Relaxed crystal structures

LuHfTaO6 (Cc), relaxed in r2SCAN:
{"group": "Cc", "cell": {"a": 15.201, "b": 5.365, "c": 5.149, "beta": 92}, "sites": [["Lu", "4a", 0.252, 0.2691, 0.25], ["Hf", "4a", 0.9044, 0.2732, 0.2713], ["Ta", "4a", 0.081, 0.8059, 0.2864], ["O", "4a", 0.0161, 0.1258, 0.113], ["O", "4a", 0.1533, 0.922, 0.0017], ["O", "4a", 0.1681, 0.4135, 0.9045], ["O", "4a", 0.9881, 0.6232, 0.1185], ["O", "4a", 0.8304, 0.4867, 1.0098], ["O", "4a", 0.845, 0.9972, 0.0073]]}

LuTaO4 (P4/nbm), relaxed in r2SCAN:
{"group": "P4/nbm", "origin": 2, "cell": {"a": 5.27, "c": 5.037}, "sites": [["Lu", "2a", 0.25, 0.25, 0], ["Ta", "2d", 0.75, 0.25, 0.5], ["O", "8m", 0.0564, 0.9436, 0.2569]]}

LuHfTaO6 (Pca21), relaxed in r2SCAN:
{"group": "Pca2_1", "cell": {"a": 5.407, "b": 5.085, "c": 15.391}, "sites": [["Ta", "4a", 0.0534, 0.2413, 0.0833], ["Lu", "4a", 0.5224, 0.2572, 0.2478], ["Hf", "4a", 0.073, 0.2719, 0.4045], ["O", "4a", 0.3821, 0.0444, 0.0281], ["O", "4a", 0.1266, 0.4583, -0.0154], ["O", "4a", 0.1815, 0.0844, 0.186], ["O", "4a", 0.3141, 0.5479, 0.1416], ["O", "4a", 0.3599, 0.0268, 0.3579], ["O", "4a", 0.2832, 0.5234, 0.3261]]}

LuHfTaO6 (C2/c), relaxed in r2SCAN:
{"group": "C2/c", "cell": {"a": 6.93, "b": 10.702, "c": 11.717, "beta": 105.81}, "sites": [["Lu", "8f", 0.1721, 0.1182, 0.0818], ["Ta", "8f", 0.1697, 0.6483, 0.0877], ["Hf", "4e", 0, 0.3835, 0.25], ["Hf", "4e", 0, 0.8608, 0.25], ["O", "8f", 0.0857, 0.7113, 0.9237], ["O", "8f", 0.7264, 0.721, 0.2558], ["O", "8f", 0.4204, 0.726, 0.5902], ["O", "8f", 0.7168, 0.4611, 0.2163], ["O", "8f", 0.3639, 0.4649, 0.5645], ["O", "8f", 0.0177, 0.4661, 0.8848]]}

LuTiTaO6 (Pna21), relaxed in r2SCAN:
{"group": "Pna2_1", "cell": {"a": 5.141, "b": 5.525, "c": 14.53}, "sites": [["Lu", "4a", 0.7577, 0.9782, 0], ["Ta", "4a", 0.3193, 0.0621, 0.1737], ["Ti", "4a", 0.189, 0.0718, 0.8419], ["O", "4a", 0.4281, 0.8382, 0.0872], ["O", "4a", 0.0897, 0.8409, 0.9182], ["O", "4a", 0.0294, 0.1784, 0.0961], ["O", "4a", 0.4763, 0.1862, 0.9127], ["O", "4a", 0.1373, 0.8807, 0.2629], ["O", "4a", 0.352, 0.8818, 0.7438]]}

LuHfTaO6 (P2/c), relaxed in r2SCAN:
{"group": "P2/c", "cell": {"a": 7.368, "b": 5.728, "c": 10.999, "beta": 106.42}, "sites": [["Lu", "4g", 0.158, 0.8068, 0.082], ["Ta", "4g", 0.6619, 0.3221, 0.5827], ["Hf", "2f", 0.5, 0.1882, 0.25], ["Hf", "2e", 0, 0.3179, 0.25], ["O", "4g", 0.2926, 0.4026, 0.2771], ["O", "4g", 0.928, 0.4045, 0.6094], ["O", "4g", 0.6077, 0.3953, 0.9513], ["O", "4g", 0.9847, 0.1019, 0.1092], ["O", "4g", 0.6432, 0.1237, 0.4393], ["O", "4g", 0.3286, 0.1056, 0.7837]]}

LuHfTaO6 (Pna21), relaxed in r2SCAN:
{"group": "Pna2_1", "cell": {"a": 5.215, "b": 5.619, "c": 14.977}, "sites": [["Lu", "4a", 0.7425, 0.9665, 0], ["Ta", "4a", 0.2887, 0.0673, 0.1705], ["Hf", "4a", 0.2012, 0.0566, 0.8411], ["O", "4a", 0.4077, 0.8513, 0.0876], ["O", "4a", 0.0542, 0.8217, 0.9217], ["O", "4a", -0.015, 0.1634, 0.101], ["O", "4a", 0.4879, 0.1907, 0.9163], ["O", "4a", 0.1333, 0.8748, 0.261], ["O", "4a", 0.392, 0.8677, 0.742]]}

LuHfTaO6 (Cc), relaxed in r2SCAN:
{"group": "Cc", "cell": {"a": 15.497, "b": 5.135, "c": 5.334, "beta": 97.39}, "sites": [["Lu", "4a", 0.251, 0.2709, 0.25], ["Hf", "4a", 0.9037, 0.7194, 0.8042], ["Ta", "4a", 0.083, 0.7995, 0.237], ["O", "4a", 0.0085, 0.0261, 0.4054], ["O", "4a", 0.1598, 0.552, 0.407], ["O", "4a", 0.1614, 1.0323, 0.5336], ["O", "4a", 0.9909, 0.4514, 0.6423], ["O", "4a", 0.8431, 0.9972, 0.5533], ["O", "4a", 0.829, 0.499, 0.5084]]}

LuHfTaO6 (Pc), relaxed in r2SCAN:
{"group": "Pc", "cell": {"a": 7.927, "b": 5.163, "c": 5.307, "beta": 103.54}, "sites": [["Lu", "2a", 0.502, 0.2296, 0.001], ["Hf", "2a", 0.7994, 0.7227, 0.1003], ["Ta", "2a", 0.1582, 0.7623, 0.8591], ["O", "2a", 0.0433, 0.0553, 0.6634], ["O", "2a", 0.2587, 0.591, 0.6176], ["O", "2a", 0.3625, 0.1129, 0.5906], ["O", "2a", 0.9519, 0.4383, 0.343], ["O", "2a", 0.6972, 1.0026, 0.3122], ["O", "2a", 0.639, 0.5014, 0.3047]]}
